Relaxed structures: Fm-3m BaO(100) on Fm-3m MgO(100)

5 cells of BaO(100) on 9 of MgO(100), with [031] along [011]; the film is strained by +1.8% and +1.8% in the plane and −0.9% along its normal. The learned potential PET-MAD placed the film on the substrate, for up to three pairs of terminations. DFT then relaxed up to 6 Å on each side of the interface, with the rest of the substrate held and the rest of the film rigid, and the same atoms of each slab alone.

The interface (35 Ba, 81 Mg and 116 O atoms), relaxed in r2SCAN+rVV10:
232
Lattice="8.8772 0 0 0 8.8772 0 0 0 50.4" pbc="T T F"
Mg 2.956 0 7.176
Mg 5.915 0 7.176
Mg 8.875 0 7.176
O 1.477 1.479 7.16
O 4.436 1.479 7.16
O 7.396 1.479 7.16
Mg 2.956 2.959 7.176
Mg 5.915 2.959 7.176
Mg 8.875 2.959 7.176
O 1.477 4.438 7.16
O 4.436 4.438 7.16
O 7.396 4.438 7.16
Mg 2.956 5.918 7.176
Mg 5.915 5.918 7.176
Mg 8.875 5.918 7.176
O 1.477 7.397 7.16
O 4.436 7.397 7.16
O 7.396 7.397 7.16
O 2.956 -0.001 9.283
O 5.915 -0.001 9.283
O 8.874 -0.001 9.283
Mg 1.477 1.479 9.264
Mg 4.436 1.479 9.264
Mg 7.395 1.479 9.264
O 2.956 2.958 9.283
O 5.915 2.958 9.283
O 8.874 2.958 9.283
Mg 1.477 4.439 9.264
Mg 4.436 4.439 9.264
Mg 7.395 4.439 9.264
O 2.956 5.918 9.283
O 5.915 5.918 9.283
O 8.874 5.918 9.283
Mg 1.477 7.397 9.264
Mg 4.436 7.397 9.264
Mg 7.395 7.397 9.264
Mg 2.957 0 11.358
Mg 5.916 0 11.358
Mg 8.875 0 11.358
O 1.478 1.479 11.376
O 4.437 1.479 11.376
O 7.396 1.479 11.376
Mg 2.957 2.959 11.358
Mg 5.916 2.959 11.358
Mg 8.875 2.959 11.358
O 1.478 4.438 11.376
O 4.437 4.438 11.376
O 7.396 4.438 11.376
Mg 2.957 5.918 11.358
Mg 5.916 5.918 11.358
Mg 8.875 5.918 11.358
O 1.478 7.397 11.376
O 4.437 7.397 11.376
O 7.396 7.397 11.376
O 0 0 13.458
O 2.959 0 13.458
O 5.918 0 13.458
Mg 1.48 1.48 13.458
Mg 4.439 1.48 13.458
Mg 7.398 1.48 13.458
O 0 2.959 13.458
O 2.959 2.959 13.458
O 5.918 2.959 13.458
Mg 1.48 4.439 13.458
Mg 4.439 4.439 13.458
Mg 7.398 4.439 13.458
O 0 5.918 13.458
O 2.959 5.918 13.458
O 5.918 5.918 13.458
Mg 1.48 7.398 13.458
Mg 4.439 7.398 13.458
Mg 7.398 7.398 13.458
Mg 0 0 15.551
Mg 2.959 0 15.551
Mg 5.918 0 15.551
O 1.48 1.48 15.551
O 4.439 1.48 15.551
O 7.398 1.48 15.551
Mg 0 2.959 15.551
Mg 2.959 2.959 15.551
Mg 5.918 2.959 15.551
O 1.48 4.439 15.551
O 4.439 4.439 15.551
O 7.398 4.439 15.551
Mg 0 5.918 15.551
Mg 2.959 5.918 15.551
Mg 5.918 5.918 15.551
O 1.48 7.398 15.551
O 4.439 7.398 15.551
O 7.398 7.398 15.551
O 0 0 17.643
O 2.959 0 17.643
O 5.918 0 17.643
Mg 1.48 1.48 17.643
Mg 4.439 1.48 17.643
Mg 7.398 1.48 17.643
O 0 2.959 17.643
O 2.959 2.959 17.643
O 5.918 2.959 17.643
Mg 1.48 4.439 17.643
Mg 4.439 4.439 17.643
Mg 7.398 4.439 17.643
O 0 5.918 17.643
O 2.959 5.918 17.643
O 5.918 5.918 17.643
Mg 1.48 7.398 17.643
Mg 4.439 7.398 17.643
Mg 7.398 7.398 17.643
Mg 2.959 0 19.741
Mg 8.876 0.001 19.743
O 1.482 1.478 19.747
O 4.437 1.482 19.745
O 7.393 1.473 19.744
Mg 2.955 2.967 19.743
Mg 5.924 2.963 19.736
Mg 8.871 2.961 19.742
O 1.48 4.441 19.744
O 4.438 4.436 19.744
O 7.398 4.438 19.735
Mg 2.963 5.91 19.742
Mg 5.925 5.916 19.742
Mg 8.871 5.913 19.736
O 1.481 7.395 19.745
O 4.437 7.399 19.747
O 7.402 7.404 19.745
Mg 5.92 8.876 19.743
O 2.96 0.001 21.839
Mg 4.423 1.486 21.819
O 5.922 2.959 21.823
O 8.866 2.954 21.814
O 2.97 5.904 21.849
O 5.932 5.921 21.816
O 8.874 5.917 21.826
Mg 1.495 7.391 21.816
O 0.007 0 21.852
O 5.911 -0.001 21.855
Mg 1.448 1.516 21.861
Mg 7.429 1.493 21.858
O 2.949 2.974 21.854
Mg 1.442 4.401 21.86
Mg 7.399 4.438 21.879
Mg 4.477 4.475 21.858
Mg 4.472 7.363 21.86
Mg 7.366 7.383 21.86
Mg 5.923 2.956 23.809
Mg 8.874 5.92 23.815
Mg 5.866 0.025 23.902
O 4.412 1.514 23.92
Mg 2.95 3.003 23.901
Mg 2.972 5.88 23.888
O 1.506 7.365 23.913
Mg 0.051 8.852 23.891
Mg 2.959 8.876 23.867
O 7.355 1.435 24.024
O 4.467 4.425 24.028
O 7.4 4.433 24.048
O 1.457 4.457 24.036
O 7.44 7.438 24.027
O 1.499 1.463 24.076
O 4.419 7.412 24.075
Mg 8.775 2.904 24.487
Mg 6.023 5.957 24.479
O 8.613 2.75 26.613
O 6.2 6.093 26.609
Ba 7.42 8.83 26.849
Ba 2.115 1.66 26.928
Ba 5.484 3.549 26.871
Ba 0.515 5.262 26.876
Ba 3.845 7.165 26.928
O 4.877 0.719 27.13
O 2.975 4.366 27.126
O 1.073 8.079 27.14
Ba 8.326 2.63 29.54
O 5.695 3.573 29.517
O 0.276 5.238 29.527
Ba 6.53 6.184 29.541
Ba 4.781 0.855 29.642
O 2.037 1.748 29.621
O 3.931 7.061 29.617
Ba 1.195 7.957 29.646
O 7.417 8.842 29.565
Ba 2.994 4.403 29.656
O 4.764 0.854 32.343
Ba 2.101 1.742 32.343
O 8.315 2.629 32.343
Ba 5.652 3.517 32.343
O 2.989 4.405 32.343
Ba 0.325 5.292 32.343
O 6.539 6.18 32.343
Ba 3.876 7.068 32.343
O 1.213 7.955 32.343
Ba 7.427 8.843 32.343
Ba 4.764 0.854 35.077
O 2.101 1.742 35.077
Ba 8.315 2.629 35.077
O 5.652 3.517 35.077
Ba 2.989 4.405 35.077
O 0.325 5.292 35.077
Ba 6.539 6.18 35.077
O 3.876 7.068 35.077
Ba 1.213 7.955 35.077
O 7.427 8.843 35.077
O 4.764 0.854 37.81
Ba 2.101 1.742 37.81
O 8.315 2.629 37.81
Ba 5.652 3.517 37.81
O 2.989 4.405 37.81
Ba 0.325 5.292 37.81
O 6.539 6.18 37.81
Ba 3.876 7.068 37.81
O 1.213 7.955 37.81
Ba 7.427 8.843 37.81
Ba 4.766 0.857 40.559
O 2.085 1.741 40.616
Ba 8.317 2.632 40.559
O 5.636 3.516 40.616
Ba 2.991 4.408 40.559
O 0.31 5.292 40.616
Ba 6.542 6.183 40.559
O 3.861 7.067 40.616
Ba 1.216 7.959 40.559
O 7.412 8.843 40.616
O 4.757 0.838 43.127
O 8.308 2.614 43.127
O 2.981 4.389 43.127
O 6.532 6.165 43.127
O 1.206 7.94 43.127
Ba 2.098 1.738 43.248
Ba 5.649 3.513 43.248
Ba 0.323 5.289 43.248
Ba 3.874 7.064 43.248
Ba 7.425 8.839 43.248

The strained slab of Fm-3m BaO(100) alone (35 Ba and 35 O atoms), relaxed in r2SCAN+rVV10:
70
Lattice="8.8772 0 0 0 8.8772 0 0 0 30.24" pbc="T T F"
Ba 2.115 1.738 6.956
Ba 5.666 3.519 6.957
Ba 0.338 5.289 6.957
Ba 3.893 7.068 6.955
Ba 7.442 8.844 6.957
O 4.733 0.824 7.082
O 8.284 2.609 7.082
O 2.958 4.38 7.082
O 6.508 6.152 7.082
O 1.18 7.938 7.082
Ba 4.775 0.851 9.645
O 2.105 1.738 9.572
Ba 8.326 2.624 9.646
O 5.656 3.514 9.571
Ba 3.001 4.4 9.644
O 0.329 5.289 9.571
Ba 6.552 6.178 9.646
O 3.88 7.064 9.572
Ba 1.227 7.95 9.645
O 7.431 8.841 9.572
O 4.772 0.85 12.39
Ba 2.109 1.737 12.39
O 8.323 2.625 12.39
Ba 5.66 3.513 12.39
O 2.997 4.4 12.39
Ba 0.334 5.288 12.39
O 6.548 6.176 12.39
Ba 3.885 7.064 12.39
O 1.222 7.951 12.39
Ba 7.436 8.839 12.39
Ba 4.772 0.85 15.124
O 2.109 1.737 15.124
Ba 8.323 2.625 15.124
O 5.66 3.513 15.124
Ba 2.997 4.4 15.124
O 0.334 5.288 15.124
Ba 6.548 6.176 15.124
O 3.885 7.064 15.124
Ba 1.222 7.951 15.124
O 7.436 8.839 15.124
O 4.772 0.85 17.858
Ba 2.109 1.737 17.858
O 8.323 2.625 17.858
Ba 5.66 3.513 17.858
O 2.997 4.4 17.858
Ba 0.334 5.288 17.858
O 6.548 6.176 17.858
Ba 3.885 7.064 17.858
O 1.222 7.951 17.858
Ba 7.436 8.839 17.858
Ba 4.775 0.853 20.607
Ba 8.326 2.628 20.607
Ba 3 4.404 20.607
Ba 6.55 6.179 20.607
Ba 1.224 7.955 20.607
O 2.094 1.737 20.664
O 5.645 3.512 20.664
O 0.318 5.287 20.664
O 3.869 7.063 20.664
O 7.42 8.838 20.664
O 4.765 0.834 23.175
O 8.316 2.61 23.175
O 2.99 4.385 23.175
O 6.541 6.16 23.175
O 1.214 7.936 23.175
Ba 2.107 1.734 23.296
Ba 5.658 3.509 23.296
Ba 0.331 5.284 23.296
Ba 3.882 7.06 23.296
Ba 7.433 8.835 23.296
